Relaxed surfaces of InCrO3 (R3c)

Miller indices refer to the conventional cell with roughly a = 5.2 Å, c = 13.8 Å. A slab's termination, or an adsorbate's site, needn't be the most stable one. Unless it was free, the lattice is the bulk crystal's, which may come from another functional.

A (11-20) slab (8 Cr, 8 In and 24 O atoms, net moment 24 μB), relaxed in r2SCAN+rVV10:
40
Lattice="5.4761 0 0 0.4392 7.5749 0 0 0 24.361" pbc="T T F"
O 4.679 0.143 7.43
O 1.081 4.137 7.458
O 2.503 1.896 7.656
In 0.374 1.977 8.154
In 0.716 6.043 8.208
Cr 2.967 0.195 8.319
Cr 2.742 3.727 8.312
O 3.028 5.695 8.656
O 1.133 0.275 9.258
O 4.482 3.133 9.269
O 1.795 3.217 9.877
O 3.75 0.297 10.029
O 5.652 5.63 10.22
Cr 5.691 3.763 10.845
In 3.468 5.892 10.774
In 3.275 2.147 10.904
Cr 0.513 7.513 10.901
O 5.443 1.837 11.477
O 3.918 4.098 11.792
O 2.054 6.92 11.94
O 4.793 6.92 12.421
O 1.179 4.098 12.568
O 2.705 1.837 12.884
In 0.537 2.147 13.457
Cr 2.953 3.763 13.516
Cr 3.251 7.513 13.46
In 0.73 5.892 13.587
O 2.914 5.63 14.141
O 1.012 0.297 14.332
O 4.533 3.217 14.484
O 3.871 0.275 15.103
O 1.744 3.133 15.092
O 5.766 5.695 15.705
Cr 0.229 0.195 16.042
Cr 5.48 3.727 16.049
In 3.112 1.977 16.207
In 3.454 6.043 16.153
O 5.241 1.896 16.705
O 1.941 0.143 16.931
O 3.819 4.137 16.903

A (11-20) slab (12 Cr, 12 In and 36 O atoms, net moment 36 μB), relaxed in r2SCAN+rVV10 with the first 24 atoms held:
60
Lattice="5.4761 0 0 0.4392 7.5749 0 0 0 29.613" pbc="T T F"
O 3.947 4.133 11.801
O 2.024 7.024 11.939
O 4.762 7.024 12.422
O 1.209 4.133 12.56
O 2.699 1.891 12.872
Cr 2.763 0.017 13.493
In 0.534 2.176 13.493
Cr 2.983 3.804 13.493
In 0.754 5.963 13.493
O 2.919 5.678 14.115
O 0.989 0.345 14.427
O 4.542 3.237 14.565
O 1.804 3.237 15.048
O 3.727 0.345 15.186
O 5.657 5.678 15.498
Cr 0.025 0.017 16.119
In 3.272 2.176 16.119
Cr 0.245 3.804 16.119
In 3.492 5.963 16.119
O 5.437 1.891 16.741
O 3.947 4.133 17.053
O 2.024 7.024 17.191
O 4.762 7.024 17.674
O 1.209 4.133 17.812
O 4.668 0.189 7.428
O 1.081 4.196 7.461
O 2.5 1.952 7.65
In 0.371 2.035 8.14
In 0.707 6.096 8.222
Cr 2.957 0.247 8.314
Cr 2.744 3.784 8.314
O 3.018 5.748 8.684
O 1.12 0.337 9.252
O 4.486 3.185 9.267
O 1.801 3.27 9.875
O 3.736 0.354 10.022
O 5.647 5.69 10.238
Cr 0.228 3.809 10.849
In 3.467 5.954 10.805
Cr 0.051 0.018 10.89
In 3.277 2.2 10.898
O 5.444 1.898 11.492
O 2.706 1.898 18.121
Cr 2.789 0.018 18.723
In 0.539 2.2 18.715
Cr 2.966 3.809 18.764
In 0.729 5.954 18.808
O 2.909 5.69 19.375
O 0.998 0.354 19.591
O 4.539 3.27 19.737
O 1.748 3.185 20.346
O 3.858 0.337 20.361
O 5.756 5.748 20.929
Cr 0.219 0.247 21.299
Cr 5.482 3.784 21.299
In 3.445 6.096 21.391
In 3.109 2.035 21.473
O 5.238 1.952 21.963
O 1.93 0.189 22.185
O 3.819 4.196 22.152
